Relaxed crystal structures

Ni3Zn2B (P4132), relaxed in r2SCAN:
{"group": "P4_132", "cell": {"a": 6.309}, "sites": [["Ni", "12d", 0.125, 0.1886, 0.4386], ["Zn", "8c", 0.0502, 0.0502, 0.0502], ["B", "4a", 0.375, 0.375, 0.375]]}

Mg2Ni3Si (P4132), relaxed in r2SCAN:
{"group": "P4_132", "cell": {"a": 6.778}, "sites": [["Ni", "12d", 0.125, 0.1406, 0.3906], ["Mg", "8c", 0.0121, 0.0121, 0.0121], ["Si", "4a", 0.375, 0.375, 0.375]]}

Mg2Cu3Si (P4132), relaxed in r2SCAN:
{"group": "P4_132", "cell": {"a": 6.95}, "sites": [["Cu", "12d", 0.125, 0.1323, 0.3823], ["Mg", "8c", 0.0061, 0.0061, 0.0061], ["Si", "4a", 0.375, 0.375, 0.375]]}

Mg2Cu3Ge (P4132), relaxed in r2SCAN:
{"group": "P4_132", "cell": {"a": 7.042}, "sites": [["Cu", "12d", 0.125, 0.1245, 0.3745], ["Mg", "8c", 0.0063, 0.0063, 0.0063], ["Ge", "4a", 0.375, 0.375, 0.375]]}

Cu3Cd2Ge (P4132), relaxed in r2SCAN:
{"group": "P4_132", "cell": {"a": 7.133}, "sites": [["Cu", "12d", 0.125, 0.1306, 0.3806], ["Cd", "8c", 0.0145, 0.0145, 0.0145], ["Ge", "4a", 0.375, 0.375, 0.375]]}

Cu3Cd2Ge (P4132), relaxed in revTPSS:
{"group": "P4_132", "cell": {"a": 7.071}, "sites": [["Cu", "12d", 0.125, 0.1299, 0.3799], ["Cd", "8c", 0.0125, 0.0125, 0.0125], ["Ge", "4a", 0.375, 0.375, 0.375]]}

Mg2Cu3Ga (P4132), relaxed in r2SCAN:
{"group": "P4_132", "cell": {"a": 7.035}, "sites": [["Cu", "12d", 0.125, 0.1261, 0.3761], ["Mg", "8c", 0.0058, 0.0058, 0.0058], ["Ga", "4a", 0.375, 0.375, 0.375]]}

Cu3Cd2Ga (P4132), relaxed in r2SCAN:
{"group": "P4_132", "cell": {"a": 7.085}, "sites": [["Cu", "12d", 0.125, 0.1286, 0.3786], ["Cd", "8c", 0.009, 0.009, 0.009], ["Ga", "4a", 0.375, 0.375, 0.375]]}

Cu3Cd2Si (P4132), relaxed in r2SCAN:
{"group": "P4_132", "cell": {"a": 7.04}, "sites": [["Cu", "12d", 0.125, 0.138, 0.388], ["Cd", "8c", 0.0137, 0.0137, 0.0137], ["Si", "4a", 0.375, 0.375, 0.375]]}

Cu3Cd2Al (P4132), relaxed in r2SCAN:
{"group": "P4_132", "cell": {"a": 7.086}, "sites": [["Cu", "12d", 0.125, 0.1274, 0.3774], ["Cd", "8c", 0.0068, 0.0068, 0.0068], ["Al", "4a", 0.375, 0.375, 0.375]]}

Cu3Cd2Ga (R-3m), relaxed in r2SCAN:
{"group": "R-3m", "cell": {"a": 5.078, "c": 11.95}, "sites": [["Cd", "6c", 0, 0, 0.3769], ["Cu", "9d", 0.5, 0, 0.5], ["Ga", "3a", 0, 0, 0]]}

Cu3Cd2Ga (P63/mmc), relaxed in r2SCAN:
{"group": "P6_3/mmc", "cell": {"a": 5.104, "c": 7.885}, "sites": [["Cd", "4f", "1/3", "2/3", 0.0636], ["Cu", "6h", 0.8296, 0.6592, 0.25], ["Ga", "2a", 0, 0, 0]]}
